Relaxed structures: amorphous SiO2/HfO2 with an oxide layer of 75% Cs and 25% Ba

Each slab has the added oxide between SiO2 below and HfO2 above. Learned potentials melted, quenched and relaxed it. DFT then relaxed only its middle, for up to 12 steps.

A slab (Ba2Cs6Hf24O101Si24), relaxed in r2SCAN:
157
Lattice="10.5 0 0 0 10.5 0 0 0 30" pbc="T T F"
O 0.84 8.941 5.03
O 9.098 7.178 5.272
O 5.346 7.885 5.349
O 3.725 9.862 5.293
O 8.989 4.465 5.534
O 6.382 10.398 5.484
O 1.665 0.791 5.597
O 8.192 1.866 5.69
O 4.191 5.452 5.725
O 6.791 5.821 5.75
Si 2.143 9.735 5.734
O 2.261 3.598 5.761
Si 9.937 8.491 5.809
Si 5.168 9.394 5.917
O 8.937 9.77 5.899
Si 8.383 5.905 6.019
Si 5.375 6.476 6.148
Si 7.77 0.373 6.198
Si 1.586 2.216 6.359
Si 9.028 3.075 6.386
O 0.037 2.566 6.565
Si 2.922 4.879 6.553
O 1.899 6.135 6.792
O 2.336 8.826 7.095
O 10.449 7.977 7.263
O 5.347 9.317 7.545
O 8.534 5.994 7.644
Si 1.474 7.513 7.572
O 2.355 1.893 7.745
O 5.153 6.781 7.745
O 7.542 0.557 7.793
O 8.458 3.424 7.884
O 3.437 4.273 7.984
Si 5.214 8.133 8.66
Si 2.932 2.97 8.799
Si 8.52 4.809 8.755
O 1.483 7.282 9.145
O 10.114 4.754 9.308
Si 7.277 0.651 9.396
O 4.202 2.255 9.426
O 3.828 8.353 9.447
O 6.242 7.661 9.837
O 1.991 3.726 9.898
O 5.904 10.345 9.872
O 6.628 2.018 10.014
O 7.629 4.959 10.015
O 8.626 0.088 10.108
Ba 5.325 4.63 10.167
Si 4.987 1.171 10.427
Si 0.655 4.489 10.486
Si 1.049 7.582 10.659
O 3.631 0.159 10.752
O 10.283 8.604 10.849
Si 3.615 9.065 10.901
O 0.902 6.011 11.213
Si 9.715 10.132 11.23
O 0.341 0.795 11.356
Si 6.057 7.619 11.495
O 2.238 8.357 11.453
O 0.181 3.483 11.666
O 4.927 2.004 11.878
O 4.766 8.537 11.9
O 5.824 6.152 12.062
O 7.367 8.309 12.119
Si 0.693 2.046 12.417
O 2.325 2.101 12.453
O 9.031 10.093 12.693
Cs 7.693 2.452 12.944
Cs 8.875 5.947 12.976
Si 3.793 1.841 13.071
Si 7.828 9.218 13.407
O 4.013 0.338 13.696
O 6.654 10.332 13.719
O 10.473 1.972 13.805
Cs 3.467 6.071 13.929
O 4.121 2.94 14.205
O 8.352 8.352 14.597
Si 5.299 10.414 14.644
O 5.087 8.945 15.287
Cs 0.568 9.579 15.388
O 5.426 1.031 15.799
Hf 4.012 2.502 16.234
O 2.636 4.104 16.375
O 2.476 1.332 16.559
Cs 10.468 3.052 16.574
Cs 7.448 6.482 16.696
O 3.986 6.775 16.89
O 10.276 6.733 16.97
O 5.107 4.056 17.236
Hf 4.6 8.576 17.169
O 2.973 9.444 17.482
Hf 3.421 5.139 17.758
O 4.183 1.999 18.408
Hf 2.75 0.703 18.462
O 5.85 8.556 18.726
Hf 0.269 6.807 18.75
O 6.854 1.896 19.026
O 1.776 5.53 18.956
O 1.136 1.69 19.062
Hf 5.635 3.427 19.147
O 7.009 4.862 19.076
O 0.845 8.643 19.27
O 3.996 4.578 19.748
O 9.212 6.324 19.891
O 3.614 9.929 20.089
O 9.199 0.734 20.395
Hf 5.31 8.606 20.611
O 3.682 7.347 20.717
Hf 7.527 1.651 20.806
Hf 0.277 1.912 20.769
O 9.065 3.303 20.77
Hf 7.959 5.027 20.756
Hf 2.121 8.805 20.817
Ba 8.884 8.796 20.772
Hf 2.517 5.347 20.901
O 6.416 3.465 21.25
O 1.35 3.673 21.311
O 1.212 6.935 21.34
O 6.558 7.129 21.286
O 6.461 10.37 21.276
O 1.093 0.034 21.387
O 2.512 1.771 22.985
O 7.761 1.782 22.977
O 2.514 5.277 22.983
O 7.764 5.268 22.976
O 2.51 8.773 22.984
O 7.759 8.77 22.976
O 5.235 1.775 23.171
O 10.487 1.775 23.171
O 5.237 5.274 23.169
O 10.49 5.276 23.176
O 5.233 8.775 23.172
O 10.484 8.775 23.17
Hf 1.104 0.025 23.467
Hf 6.35 0.025 23.459
Hf 1.107 3.525 23.467
Hf 6.358 3.525 23.462
Hf 1.106 7.026 23.469
Hf 6.353 7.025 23.459
Hf 3.772 1.773 24.567
Hf 9.019 1.774 24.56
Hf 3.774 5.273 24.565
Hf 9.019 5.272 24.562
Hf 3.769 8.773 24.567
Hf 9.017 8.773 24.56
O 2.478 0.023 24.939
O 7.727 0.026 24.925
O 2.483 3.526 24.937
O 7.73 3.526 24.937
O 2.481 7.026 24.94
O 7.729 7.022 24.928
O 4.92 0.024 24.991
O 10.167 0.024 24.989
O 4.925 3.524 24.989
O 10.172 3.522 24.991
O 4.923 7.023 24.988
O 10.169 7.026 24.992

A slab (Ba2Cs6Hf24O101Si24), relaxed in r2SCAN:
157
Lattice="10.5 0 0 0 10.5 0 0 0 30" pbc="T T F"
O 9.739 0.756 5.065
O 1.187 9.284 5.195
O 9.006 8.667 5.393
O 8.738 3.546 5.492
O 8.251 6.157 5.476
Si 10.173 9.781 5.651
O 3.973 8.956 5.794
O 6.047 0.08 5.91
O 2.245 6.961 5.852
Si 9.345 2.083 5.976
O 5.645 2.652 6.002
O 3.972 4.904 6.001
O 6.487 8.022 6.063
Si 2.411 8.58 6.067
Si 8.047 7.609 6.19
Si 8.325 4.835 6.414
O 3.032 2.526 6.519
Si 5.438 9.182 6.469
O 0.265 2.458 6.642
Si 4.377 3.445 6.633
Si 6.451 1.424 6.714
O 8.058 1.578 6.836
Si 2.793 5.747 6.78
Si 1.647 2.975 7.274
O 1.712 4.614 7.252
O 6.914 4.845 7.26
O 10.213 9.863 7.272
O 9.506 5.06 7.526
O 2.159 9.079 7.602
O 8.411 7.379 7.799
O 3.34 6.514 8.093
O 5.422 9.258 8.113
O 5.941 1.275 8.246
O 4.755 3.789 8.193
O 0.404 7.352 8.196
Si 0.667 8.96 8.216
Si 9.608 6.411 8.424
Si 6.05 4.673 8.641
O 1.731 2.239 8.703
Si 5.58 10.455 9.157
O 9.66 3.021 9.275
O 5.482 5.875 9.497
O 7.048 3.731 9.628
Si 4.067 6.697 9.556
O 0.73 9.493 9.726
Si 0.703 3.07 9.786
O 1.051 4.699 9.906
O 9.384 6.103 9.994
O 4.595 8.103 10.08
O 6.715 9.835 10.093
O 4.319 0.108 10.211
Si 8.323 2.862 10.217
O 8.201 1.264 10.319
O 3.091 6.247 10.777
Si 0.208 5.742 10.866
O 8.991 9.137 10.883
Si 7.892 10.345 11.05
Si 0.094 9.137 11.18
Si 4.273 9.247 11.184
O 0.739 2.587 11.33
O 0.772 7.288 11.263
Cs 4.047 3.079 11.546
O 8.701 3.325 11.731
O 2.826 8.756 11.742
Si 2.397 7.197 11.968
O 10.49 5.005 12.267
Si 10.203 3.353 12.43
O 5.225 9.285 12.462
O 0.443 9.821 12.501
O 7.477 0.046 12.578
O 5.154 1.308 13.28
O 2.411 6.528 13.351
Si 5.987 10.468 13.421
O 10.467 2.906 13.887
Cs 8.483 7.698 14.142
Cs 2.175 0.161 14.532
O 6.327 9.887 14.856
Cs 9.081 0.829 15.297
Ba 1.17 4.999 15.289
O 0.299 8.705 15.501
Cs 4.16 7.631 15.775
Cs 5.24 3.077 15.908
O 3.206 4.915 16.465
O 9.852 6.06 16.645
Hf 0.011 7.91 17.181
Ba 6.374 10.427 17.753
O 1.675 6.864 17.911
O 8.903 8.99 17.995
O 4.198 1.386 18.09
O 8.53 1.286 18.193
O 1.125 1.299 18.334
O 7.989 3.968 18.341
O 1.008 4.186 18.294
O 4.82 6.522 18.302
O 4.211 9.156 18.277
Hf 3.003 5.25 18.42
O 7.927 6.506 18.422
O 1.107 9.271 18.437
O 4.78 4.012 18.492
Hf 9.652 5.165 18.527
Hf 2.835 0.121 18.816
Hf 9.988 0.147 18.919
Hf 6.364 5.319 18.975
O 10.096 6.821 19.635
O 6.356 1.522 19.816
Hf 4.691 7.919 19.848
Hf 4.626 2.543 19.862
Hf 8.085 2.535 19.863
Hf 1.128 2.77 19.875
Hf 1.393 7.79 19.933
Hf 8.135 7.934 19.881
O 2.998 6.665 20.104
O 6.503 9.166 20.081
O 2.831 3.991 20.219
O 2.852 1.461 20.291
O 9.919 1.536 20.335
O 9.843 4.053 20.3
O 6.444 3.955 20.447
O 6.372 6.705 20.387
O 2.885 9.246 20.401
O 9.78 9.27 20.416
O 1.124 2.846 22.013
O 4.649 2.847 22.015
O 8.137 2.844 22.019
O 1.139 8.097 22.011
O 4.659 8.098 22.009
O 8.148 8.095 22.014
O 1.139 0.124 22.204
O 4.644 0.126 22.202
O 8.143 0.126 22.211
O 1.141 5.372 22.211
O 4.646 5.373 22.212
O 8.143 5.375 22.217
Hf 2.891 4.266 22.496
Hf 6.394 4.26 22.505
Hf 9.888 4.259 22.502
Hf 2.893 9.515 22.488
Hf 6.395 9.511 22.492
Hf 9.89 9.51 22.495
Hf 1.136 1.597 23.596
Hf 4.641 1.596 23.597
Hf 8.139 1.597 23.604
Hf 1.145 6.849 23.597
Hf 4.649 6.851 23.596
Hf 8.147 6.851 23.603
O 2.889 0.456 24.014
O 6.386 0.451 24.02
O 9.891 0.451 24.022
O 2.883 2.896 23.963
O 6.388 2.894 23.981
O 9.882 2.894 23.98
O 2.895 5.709 24.02
O 6.394 5.705 24.028
O 9.898 5.704 24.026
O 2.9 8.149 23.96
O 6.399 8.147 23.972
O 9.895 8.146 23.974

A slab (Ba2Cs6Hf24O101Si24), relaxed in r2SCAN:
157
Lattice="10.5 0 0 0 10.5 0 0 0 30" pbc="T T F"
O 8.508 2.124 5.204
O 8 7.351 5.215
O 0.157 7.94 5.171
O 2.84 7.321 5.254
O 0.565 1.267 5.358
O 5.884 2.443 5.443
O 5.411 6.386 5.419
O 2.162 9.77 5.368
O 3.276 1.653 5.575
O 7.429 4.682 5.572
O 9.048 9.944 5.569
Si 9.534 1 5.837
Si 1.643 8.293 5.751
Si 9.2 8.319 5.821
Si 7.337 3.072 5.877
Si 6.974 6.236 5.89
Si 1.981 0.748 5.984
Si 3.934 6.487 6.113
O 3.195 5.057 6.338
Si 4.66 1.943 6.393
O 4.979 0.571 7.209
O 1.437 8.235 7.348
O 9.583 1.3 7.44
O 9.196 7.953 7.423
O 7.467 2.858 7.485
O 4.41 3.12 7.482
O 7.012 6.582 7.492
O 1.915 0.639 7.629
Si 3.121 4.091 7.626
O 4.149 7.168 7.555
O 1.792 3.168 7.758
O 7.395 0.229 8.055
Si 8.22 1.629 8.243
Si 5.835 0.018 8.462
Si 8.152 7.243 8.452
Si 1.863 1.843 8.721
O 3.277 4.997 8.895
O 5.347 9.058 8.884
Si 4.399 7.77 9
Si 1.457 7.98 8.981
O 8.928 6.076 9.265
O 1.189 6.405 9.318
O 2.971 8.302 9.545
O 3.208 1.963 9.623
O 7.63 8.248 9.584
O 5.625 1.131 9.678
O 0.714 1.462 9.76
O 8.402 2.056 9.767
O 0.544 8.895 9.99
O 4.907 6.575 10.056
Si 4.037 5.188 10.263
Si 4.603 2.153 10.398
O 0.995 3.766 10.359
O 4.88 3.817 10.549
Si 1.254 5.316 10.562
Si 8.954 5.755 10.848
O 8.163 4.391 11.066
Si 8.311 2.757 11.239
Si 7.698 8.384 11.223
Si 0.685 2.176 11.251
O 2.781 5.511 11.284
O 10.473 5.815 11.47
O 8.965 9.379 11.536
Si 0.089 9.479 11.47
O 8.149 6.862 11.723
O 4.435 1.676 11.939
O 9.772 2.6 11.92
O 0.564 0.461 11.957
O 6.392 8.789 11.974
O 7.131 2.33 12.172
O 1.94 2.506 12.267
Cs 3.739 8.223 12.509
O 0.704 8.668 12.768
Si 3.201 1.803 12.974
Cs 6.035 4.562 13.25
O 2.931 0.359 13.605
Cs 6.593 0.306 13.825
O 3.556 2.832 14.216
Cs 9.852 6.581 14.264
Hf 1.119 10.068 14.254
O 0.717 1.419 15.031
Hf 2.034 2.7 15.507
O 2.384 9.114 15.502
O 10.38 9.38 15.745
O 1.011 4.33 15.777
Cs 4.908 8.084 16.405
O 5.369 0.288 16.725
Cs 8.732 1.205 16.964
Hf 1.27 8.825 17.118
O 9.288 6.195 17.21
O 2.75 2.068 17.26
O 1.628 6.936 17.29
Hf 0.608 5.227 17.494
Hf 4.553 1.294 18.021
O 2.82 9.371 18.429
O 6.076 2.553 18.492
O 10.236 3.535 18.517
O 2.234 4.427 18.511
O 10.07 8.824 18.625
O 6.917 7.929 18.733
Hf 8.859 7.14 18.857
Hf 1.601 2.55 19.128
O 0.324 0.948 19.398
O 0.084 6.06 19.561
O 5.316 0.259 19.742
O 3.044 1.304 19.776
O 8.15 5.587 19.923
O 7.95 0.304 20.041
Ba 5.827 5.364 20.104
Ba 2.4 6.267 20.244
Hf 6.622 9.203 20.206
Hf 6.561 1.953 20.308
Hf 9.721 4.342 20.299
Hf 3.147 9.893 20.285
Hf 9.976 9.956 20.283
O 8.184 3.078 20.827
O 1.1 3.457 20.848
O 8.437 8.42 20.838
O 4.696 8.453 20.789
O 1.347 8.934 20.827
O 5.049 3.105 20.909
O 3.03 4.613 22.484
O 6.527 4.62 22.482
O 10.028 4.614 22.479
O 3.03 9.862 22.483
O 6.528 9.869 22.48
O 10.025 9.865 22.48
O 3.027 2.084 22.676
O 6.527 2.092 22.674
O 10.028 2.087 22.676
O 3.027 7.334 22.677
O 6.527 7.342 22.681
O 10.028 7.337 22.671
Hf 1.279 3.201 22.965
Hf 4.777 3.205 22.965
Hf 8.278 3.206 22.963
Hf 1.278 8.451 22.963
Hf 4.776 8.454 22.967
Hf 8.278 8.456 22.963
Hf 3.027 0.615 24.067
Hf 6.527 0.619 24.064
Hf 10.026 0.616 24.066
Hf 3.027 5.865 24.069
Hf 6.527 5.868 24.069
Hf 10.027 5.867 24.063
O 1.277 4.571 24.437
O 4.779 4.573 24.44
O 8.278 4.574 24.437
O 1.276 9.821 24.434
O 4.779 9.823 24.441
O 8.278 9.824 24.439
O 1.277 1.763 24.495
O 4.777 1.764 24.491
O 8.276 1.766 24.489
O 1.275 7.014 24.492
O 4.775 7.014 24.495
O 8.28 7.016 24.491

A slab (Ba2Cs6Hf24O101Si24), relaxed in r2SCAN:
157
Lattice="10.5 0 0 0 10.5 0 0 0 31" pbc="T T F"
O 2.934 7.616 5.409
O 2.021 5.082 5.562
O 2.283 10.496 5.777
O 10.009 3.853 5.928
O 4.697 5.555 5.967
Si 3.159 6.142 6.093
O 1.854 2.555 6.182
O 7.084 4.106 6.183
Si 2.674 8.983 6.291
Si 1.091 3.98 6.361
O 6.705 0.15 6.541
O 4.266 1.364 6.748
O 9.384 10.019 6.738
Si 2.622 1.268 6.761
Si 8.585 3.684 6.774
Si 6.032 5.204 6.857
O 4.204 9.258 6.868
Si 5.177 0.056 7.148
O 8.49 2.088 7.118
O 6.965 6.523 7.11
O 1.292 8.655 7.122
Si 8.154 0.487 7.269
O 9.471 7.399 7.341
Si 10.236 8.835 7.533
O 2.877 6.383 7.68
O 1.141 4.42 7.927
O 8.774 4.814 7.954
Si 8.352 6.4 7.973
O 2.164 1.002 8.32
O 5.543 4.683 8.331
Si 2.068 5.465 8.743
O 5.476 10.496 8.711
O 8.065 0.122 8.847
O 10.206 9.215 9.114
O 8.024 6.718 9.501
O 3.226 4.693 9.551
Si 4.81 4.853 9.754
O 1.194 6.296 9.812
Si 2.381 1.345 9.874
Si 9.038 9.968 9.978
Si 5.118 0.29 10.243
O 3.946 1.414 10.205
O 1.683 2.76 10.271
O 5.102 6.246 10.533
O 1.72 0.235 10.828
O 5.276 3.672 10.759
O 9.683 0.598 10.938
O 8.303 8.864 10.916
Si 8.312 7.249 10.999
O 4.561 9.449 10.965
O 6.353 0.863 11.098
Cs 8.436 3.399 11.266
Si 0.775 6.285 11.395
O 9.694 6.596 11.492
Si 1.651 3.263 11.824
Si 0.52 0.527 11.893
O 0.924 4.717 11.912
O 7.197 6.659 11.997
Si 5.597 6.404 12.092
Si 4.755 3.577 12.325
O 1.559 7.374 12.254
O 3.136 3.411 12.441
O 0.766 2.053 12.526
Si 4.486 9.184 12.576
Si 6.397 1.001 12.78
O 4.919 7.642 12.841
O 5.201 5.045 12.898
O 0.479 9.791 12.904
O 5.474 2.359 13.037
O 7.87 1.182 13.236
O 3.014 9.372 13.165
O 5.513 10.209 13.297
Si 1.565 8.614 13.41
O 1.337 8.106 14.853
Cs 0.53 5.306 15.341
Ba 8.402 2.597 15.433
O 8.122 5.096 15.451
Cs 8.385 9.334 15.905
Cs 3.368 0.672 16.085
O 6.192 1.684 16.146
Cs 4.068 7.121 16.407
O 0.707 1.509 16.758
Hf 7.961 5.609 17.314
O 6.78 7.25 17.321
O 9.838 6.491 17.544
O 9.621 3.908 17.649
O 8.458 1.232 17.702
Hf 6.366 1.926 18.04
O 6.641 4.044 18.081
Hf 10.226 2.045 18.267
O 4.524 8.941 18.478
O 4.424 1.628 18.616
Ba 0.517 8.725 18.633
Hf 6.386 8.316 19.026
O 6.402 0.093 19.06
Cs 3.547 4.337 19.115
Hf 10.313 5.208 19.172
O 8.329 8.926 19.199
O 8.422 5.584 19.489
O 1.391 6.447 19.511
O 0.729 3.346 19.637
O 10.259 0.515 19.755
Hf 4.261 0.049 19.876
O 7.767 2.365 19.881
Hf 8.214 0.302 19.993
O 5.948 6.53 20.009
Hf 7.139 4.209 20.217
O 2.325 10.212 20.156
O 5.421 3.732 21.024
O 5.622 9.031 21.002
O 0.512 8.524 21.314
O 10.38 5.201 21.418
Hf 1.36 6.701 21.537
Hf 0.837 0.033 21.59
O 4.64 0.914 21.695
Hf 0.803 3.299 21.704
Hf 5.257 7.145 21.761
O 7.771 10.493 21.837
O 2.109 1.696 21.919
O 2.432 4.892 21.872
O 3.29 7.672 21.97
O 10.042 1.73 22.15
O 7.724 4.334 22.172
Hf 5.929 10.348 22.775
Hf 5.863 3.609 22.953
O 4.914 5.56 22.999
O 7.301 6.878 23.162
O 6.687 1.879 23.403
O 5.337 8.271 23.488
O 1.81 10.08 23.487
O 1.445 3.436 23.612
O 1.664 6.695 23.627
O 9.82 10.055 23.61
Hf 3.021 1.444 23.749
Hf 8.627 1.301 23.901
O 4.069 3.262 23.901
Hf 2.964 5.056 23.926
Hf 8.66 5.123 23.866
O 9.706 6.914 23.864
Hf 3.252 8.48 23.935
O 9.315 3.219 24.106
O 4.248 10.404 24.173
Hf 8.323 8.423 24.272
O 7.32 10.217 24.27
O 6.751 4.636 24.646
Hf 5.877 6.5 24.725
O 3.882 6.647 24.987
Hf 0.628 10.153 25.2
Hf 0.452 3.268 25.306
Hf 0.567 6.806 25.325
O 1.84 1.485 25.412
O 9.836 1.303 25.593
O 1.833 4.911 25.635
O 9.857 5.094 25.646
O 1.921 8.532 25.565
O 7.153 7.627 25.677
O 9.894 8.564 25.75

A slab (Ba2Cs6Hf24O101Si24), relaxed in r2SCAN:
157
Lattice="10.5 0 0 0 10.5 0 0 0 30" pbc="T T F"
O 0.076 7.246 5.004
O 2.615 6.814 5.18
O 7.717 6.801 5.533
O 3.907 4.44 5.585
O 1.752 9.341 5.646
O 5.443 2.107 5.671
O 6.523 4.466 5.721
O 3.986 0.092 5.83
O 5.176 6.732 5.822
Si 1.427 7.761 5.755
Si 9.23 7.217 5.933
Si 3.738 6.014 6.012
O 6.92 10.473 6.016
Si 5.208 3.607 6.147
O 9.103 8.836 6.119
Si 5.449 0.635 6.35
Si 6.545 5.991 6.289
Si 2.524 10.424 6.577
O 1.488 1.186 6.803
Si 8.323 10.082 6.787
O 9.348 0.839 6.989
O 10.342 3.313 7.018
O 9.539 5.99 6.977
O 1.266 7.563 7.372
Si 0.108 1.765 7.498
O 3.376 6.123 7.597
O 5.057 3.62 7.764
Si 10.142 4.735 7.798
O 6.45 5.825 7.94
O 5.37 0.556 7.969
O 2.964 9.984 8.096
O 7.96 9.428 8.213
O 1.083 5.178 8.408
Si 2.001 6.512 8.368
Si 5.653 4.68 8.827
Si 4.172 0.146 8.975
O 0.191 1.703 9.107
O 9.249 4.574 9.201
O 4.597 5.503 9.78
O 2.285 7.2 9.794
O 3.728 1.361 9.912
O 6.487 3.761 9.866
O 4.825 9.431 9.896
O 0.7 9.366 9.964
Ba 8.693 8.819 10.328
Si 10.458 1.465 10.697
O 2.992 3.707 10.685
Si 1.695 8.452 10.716
Si 9.461 4.391 10.803
Si 2.937 2.147 11.049
Si 3.89 4.991 11.139
O 9.845 2.908 11.239
O 9.505 0.429 11.388
O 1.491 1.55 11.365
O 0.132 5.338 11.388
Si 6.6 3.926 11.463
Si 4.559 9.248 11.482
O 2.937 9.18 11.577
O 8.038 4.679 11.663
O 2.839 5.809 12.049
O 0.951 7.657 11.978
O 5.297 0.083 12.088
O 5.247 4.665 12.057
O 6.505 2.462 12.185
Si 1.212 6.094 12.37
O 5.193 8.067 12.403
O 3.774 2.111 12.476
Si 5.276 1.537 12.72
O 7.358 8.861 13.761
O 0.993 5.793 13.903
Si 5.897 8.282 13.937
Cs 1.09 2.926 13.959
Cs 8.572 0.757 14.052
O 5.5 1.467 14.328
Cs 1.881 8.646 14.545
O 4.8 9.431 14.641
Cs 4.207 4.88 15.034
Cs 8.806 6.68 15.022
O 5.784 7.059 14.954
Si 4.937 0.339 15.367
O 0.386 0.984 15.994
O 3.54 0.975 16.004
O 5.838 0.374 16.717
Hf 1.734 0.679 17.203
O 5.629 3.318 17.377
O 2.31 9.266 17.356
O 9.097 8.145 17.66
Hf 4.611 1.704 17.765
Cs 9.463 3.263 17.814
O 2.616 2.464 17.942
Ba 6.474 8.46 17.929
O 0.807 0.092 19.044
O 4.095 0.108 19.026
O 7.554 5.308 18.982
Hf 6.159 3.927 19.229
O 1.048 4.82 19.222
O 4.333 5.054 19.245
Hf 9.756 8.906 19.235
Hf 2.628 9.051 19.296
O 8.066 10.028 19.293
O 3.972 7.716 19.542
O 7.155 2.275 19.582
Hf 2.717 3.819 19.607
O 4.578 2.557 19.741
O 1.136 7.842 19.809
O 9.343 7.346 20.453
O 9.634 2.102 20.559
Hf 7.939 0.865 20.721
Hf 0.634 6.069 20.721
O 6.295 7.358 20.68
Hf 7.846 6.111 20.794
Hf 4.588 6.339 20.807
Hf 4.206 0.945 20.879
Hf 0.676 1.056 20.888
O 2.335 2.279 20.861
O 2.614 10.126 21.215
O 6.012 0.139 21.288
O 6.077 4.803 21.253
O 9.563 4.964 21.337
O 2.6 5.21 21.26
O 9.703 10.121 21.325
O 7.827 6.144 22.933
O 0.833 6.15 22.935
O 4.316 6.151 22.937
O 0.83 0.903 22.954
O 4.321 0.902 22.954
O 7.827 0.898 22.952
O 0.829 3.621 23.147
O 4.329 3.621 23.147
O 7.828 3.616 23.138
O 0.831 8.875 23.137
O 4.327 8.875 23.137
O 7.829 8.871 23.131
Hf 2.578 4.738 23.426
Hf 6.079 4.732 23.421
Hf 9.579 4.732 23.421
Hf 2.579 9.994 23.435
Hf 6.079 9.988 23.43
Hf 9.58 9.988 23.43
Hf 7.828 2.149 24.538
Hf 0.828 2.151 24.542
Hf 4.328 2.152 24.541
Hf 0.83 7.398 24.522
Hf 4.327 7.4 24.523
Hf 7.829 7.397 24.517
O 2.578 0.856 24.917
O 6.079 0.853 24.907
O 9.578 0.851 24.91
O 2.577 6.105 24.901
O 6.077 6.104 24.888
O 9.58 6.101 24.889
O 6.081 8.544 24.949
O 9.577 8.541 24.947
O 2.578 3.3 24.96
O 6.082 3.298 24.96
O 9.575 3.296 24.959
O 2.579 8.548 24.954

A slab (Ba2Cs6Hf24O101Si24), relaxed in r2SCAN:
157
Lattice="10.5 0 0 0 10.5 0 0 0 30" pbc="T T F"
O 3.533 9.895 5.021
O 1.272 0.677 5.109
O 3.287 2.171 5.076
O 3.229 7.18 5.37
O 9.991 2.781 5.463
Si 2.821 0.724 5.623
O 2.45 4.68 5.587
O 9.232 0.253 5.812
O 5.011 3.895 5.764
Si 0.002 1.269 5.87
O 7.404 2.807 5.92
Si 3.462 3.5 5.983
Si 3.416 8.642 6.051
Si 2.376 6.126 6.281
Si 8.826 3.444 6.391
O 0.836 6.633 6.443
O 8.62 5.064 6.49
Si 6.089 3.212 6.767
O 1.993 8.897 6.847
O 7.237 9.408 6.938
O 4.726 8.61 6.984
Si 8.752 9.887 7.112
O 3.221 0.674 7.23
O 6.768 6.92 7.184
O 9.786 8.64 7.284
O 0.48 1.343 7.43
Si 0.744 7.982 7.373
O 5.498 1.942 7.59
O 3.233 3.182 7.582
Si 7.53 5.58 7.606
Si 6.188 8.374 7.602
O 6.457 4.384 7.819
O 3.021 6.167 7.796
O 9.069 2.975 7.933
Si 3.953 1.817 8.131
O 8.807 0.345 8.431
Si 9.789 1.639 8.49
O 1.191 7.583 8.907
O 8.064 5.516 9.178
Si 2.763 7.08 9.174
O 6.177 8.605 9.186
Cs 0.517 4.817 9.39
O 3.607 8.419 9.487
O 3.677 1.572 9.675
O 0.03 2.01 9.837
O 3.021 6.036 10.349
Si 5.016 8.409 10.343
Si 7.44 4.636 10.497
O 7.838 3.007 10.605
O 5.845 4.692 10.607
O 3.538 3.824 11.045
O 5.219 6.981 10.997
Si 3.339 2.263 11.136
Si 4.404 5.392 11.178
O 5.174 9.677 11.327
Si 0.219 2.168 11.446
O 1.795 1.863 11.632
O 8.354 5.28 11.702
O 9.464 1.266 11.978
Si 8.008 2.091 11.989
O 10.434 3.663 12.018
O 6.859 0.994 12.148
O 4.277 1.52 12.211
Si 5.372 0.354 12.445
O 4.258 5.444 12.781
Si 9.176 4.441 12.897
Cs 7.627 7.957 12.875
O 8.168 3.154 13.207
O 4.702 7.929 13.65
O 5.327 10.368 13.956
O 9.763 5.282 14.061
Si 4.751 6.335 14.093
Cs 2.248 3.852 14.427
O 6.191 5.929 14.621
Si 4.773 9.032 14.893
O 3.571 6.134 15.178
O 3.347 9.354 15.546
O 5.912 8.682 15.958
Cs 8.46 7.34 16.321
Ba 1.903 7.461 16.535
Cs 9.823 3.659 16.988
Cs 4.987 0.995 17.121
Ba 5.221 6.066 17.263
O 2.319 5.344 17.646
O 7.596 5.282 17.778
O 1.102 7.324 19.369
O 1.127 0.096 19.534
O 6.366 0.109 19.53
O 1.088 3.431 19.466
O 6.345 3.404 19.496
O 3.598 3.497 19.55
O 3.621 7.17 19.484
O 6.344 7.235 19.45
O 3.597 0.107 19.57
O 8.829 0.094 19.595
O 8.855 3.494 19.636
Hf 2.326 5.272 19.598
O 8.843 7.184 19.581
Hf 7.632 5.317 19.715
Hf 2.276 1.826 20.023
Hf 2.284 8.877 20.019
Hf 7.542 8.858 20.018
Hf 7.537 1.822 20.069
Hf 4.974 3.606 21.046
Hf 4.963 7.066 21.032
Hf 10.241 7.092 21.03
Hf 4.974 0.088 21.095
Hf 10.216 0.093 21.092
Hf 10.248 3.62 21.085
O 6.104 5.342 21.127
O 0.862 5.373 21.066
O 0.866 1.828 21.428
O 3.612 5.348 21.442
O 0.87 8.853 21.42
O 6.111 8.85 21.402
O 6.109 1.811 21.457
O 8.901 5.35 21.505
O 3.603 8.843 21.543
O 3.594 1.823 21.552
O 8.86 1.811 21.588
O 8.848 8.865 21.562
O 4.76 0.093 23.208
O 10.011 0.083 23.222
O 4.761 3.591 23.208
O 10.013 3.585 23.224
O 4.762 7.092 23.204
O 10.013 7.087 23.225
O 2.233 0.087 23.403
O 7.485 0.097 23.415
O 2.235 3.591 23.406
O 7.487 3.593 23.413
O 2.232 7.09 23.402
O 7.489 7.095 23.413
Hf 3.352 1.84 23.689
Hf 8.603 1.843 23.709
Hf 3.351 5.342 23.689
Hf 8.604 5.343 23.709
Hf 3.351 8.84 23.687
Hf 8.603 8.846 23.707
Hf 0.771 0.086 24.802
Hf 6.012 0.095 24.797
Hf 0.772 3.587 24.804
Hf 6.013 3.594 24.796
Hf 0.771 7.088 24.803
Hf 6.013 7.095 24.793
O 1.923 1.837 25.221
O 4.722 1.847 25.165
O 7.163 1.847 25.231
O 9.981 1.837 25.177
O 1.919 5.341 25.221
O 4.721 5.347 25.163
O 7.161 5.345 25.226
O 9.976 5.336 25.182
O 1.92 8.835 25.221
O 4.721 8.845 25.161
O 7.161 8.846 25.227
O 9.976 8.844 25.181
